Relaxed surfaces of TaMoB2 (Amm2)

Miller indices refer to the conventional cell with roughly a = 3.1 Å, b = 3.2 Å, c = 8.6 Å. A slab's termination, or an adsorbate's site, needn't be the most stable one. Unless it was free, the lattice is the bulk crystal's, which may come from another functional.

A (111) slab (8 B, 4 Mo and 4 Ta atoms), relaxed in r2SCAN with the first 8 atoms held:
16
Lattice="4.4852 0 0 -1.1592 4.4228 0 0 0 22.2297" pbc="T T F"
B 1.189 1.495 6.271
Mo 3.441 2.091 6.548
B 0.125 0.113 6.597
Ta 1.198 3.849 6.838
B 3.478 0.856 8.368
Mo 1.235 1.555 8.551
Ta 3.478 3.287 9.005
B 1.235 4.007 9.193
B 1.303 0.293 10.556
Mo 3.544 0.99 10.74
Ta 1.31 2.699 11.143
B 3.539 3.426 11.371
Mo 1.341 0.385 12.814
B 2.417 4.124 12.968
Ta 3.611 2.139 13.28
B 1.349 2.786 13.49

A (111) slab (8 B, 4 Mo and 4 Ta atoms), relaxed in r2SCAN with the first 8 atoms held:
16
Lattice="4.4852 0 0 -1.1592 4.4228 0 0 0 22.2297" pbc="T T F"
B 1.356 2.8 6.225
Ta 3.614 2.155 6.449
B 2.421 4.142 6.752
Mo 1.343 0.399 6.919
B 3.554 3.439 8.368
Ta 1.311 2.719 8.557
Mo 3.554 0.987 9.01
B 1.311 0.288 9.193
B 1.251 4.013 10.567
Ta 3.5 3.288 10.775
Mo 1.245 1.559 11.124
B 3.476 0.885 11.315
Ta 1.224 3.863 12.897
B 0.152 0.113 13.164
Mo 3.461 2.089 13.172
B 1.21 1.502 13.443

A (111) slab with O added as an adsorbate (24 B, 12 Mo, 1 O and 12 Ta atoms), relaxed in r2SCAN with the first 24 atoms held:
49
Lattice="-5.6444 4.4228 0 -7.8111 -4.4228 0 0 0 22.2297" pbc="T T F"
B -6.622 -2.928 6.271
B -7.781 1.495 6.271
B -3.296 1.495 6.271
Mo -8.855 -2.332 6.548
Mo -4.37 -2.332 6.548
Mo -5.529 2.091 6.548
B -7.686 -4.31 6.597
B -8.846 0.113 6.597
B -4.361 0.113 6.597
Ta -11.099 -0.574 6.838
Ta -6.613 -0.574 6.838
Ta -2.128 -0.574 6.838
B -8.819 -3.567 8.368
B -9.978 0.856 8.368
B -5.493 0.856 8.368
Mo -6.576 -2.868 8.551
Mo -7.735 1.555 8.551
Mo -3.25 1.555 8.551
Ta -8.819 -1.136 9.005
Ta -4.333 -1.136 9.005
Ta -5.493 3.287 9.005
B -11.061 -0.416 9.193
B -6.576 -0.416 9.193
B -2.091 -0.416 9.193
B -3.184 0.295 10.547
B -12.145 0.299 10.555
B -7.665 0.296 10.557
Mo -8.736 -3.432 10.744
Mo -9.921 0.999 10.734
Mo -5.425 0.988 10.732
Ta -6.508 -1.716 11.142
Ta -7.654 2.696 11.129
Ta -10.994 -1.724 11.171
B -4.276 -1.01 11.347
B -8.773 -0.983 11.383
B -5.426 3.432 11.392
Mo -12.102 0.396 12.82
Mo -7.595 0.395 12.815
Mo -3.147 0.359 12.787
B -9.809 -0.285 12.883
B -0.933 -0.295 12.853
B -5.399 -0.272 13.03
Ta -8.663 -2.286 13.274
Ta -4.199 -2.271 13.264
Ta -5.346 2.155 13.318
B -6.453 -1.613 13.502
B -7.613 2.758 13.456
B -10.833 -1.622 13.663
O -11.885 -1.164 14.489

A (111) slab with O added as an adsorbate (24 B, 12 Mo, 1 O and 12 Ta atoms), relaxed in r2SCAN with the first 24 atoms held:
49
Lattice="-5.6444 4.4228 0 -7.8111 -4.4228 0 0 0 22.2297" pbc="T T F"
B -10.941 -1.623 6.225
B -6.456 -1.623 6.225
B -7.615 2.8 6.225
Ta -8.682 -2.268 6.449
Ta -4.197 -2.268 6.449
Ta -5.356 2.155 6.449
B -9.875 -0.281 6.752
B -5.39 -0.281 6.752
B -0.905 -0.281 6.752
Mo -12.112 0.399 6.919
Mo -7.627 0.399 6.919
Mo -3.142 0.399 6.919
B -8.743 -0.984 8.368
B -4.257 -0.984 8.368
B -5.417 3.439 8.368
Ta -10.985 -1.704 8.557
Ta -6.5 -1.704 8.557
Ta -7.659 2.719 8.557
Mo -8.743 -3.436 9.01
Mo -9.902 0.987 9.01
Mo -5.417 0.987 9.01
B -12.144 0.288 9.193
B -7.659 0.288 9.193
B -3.174 0.288 9.193
B -11.049 -0.411 10.561
B -6.556 -0.411 10.562
B -2.072 -0.412 10.573
Ta -8.796 -1.128 10.773
Ta -4.306 -1.14 10.781
Ta -5.476 3.29 10.771
Mo -6.573 -2.864 11.112
Mo -3.236 1.552 11.126
Mo -7.736 1.553 11.153
B -8.816 -3.533 11.298
B -9.981 0.888 11.318
B -5.482 0.87 11.332
Ta -6.586 -0.58 12.89
Ta -11.079 -0.55 12.888
Ta -2.107 -0.534 12.923
B -8.83 0.074 13.042
B -4.347 0.19 12.999
B -7.657 -4.31 13.153
Mo -8.842 -2.352 13.163
Mo -4.371 -2.346 13.206
Mo -5.473 2.112 13.153
B -6.594 -2.918 13.436
B -3.267 1.53 13.447
B -7.714 1.423 13.58
O -8.332 2.437 14.38
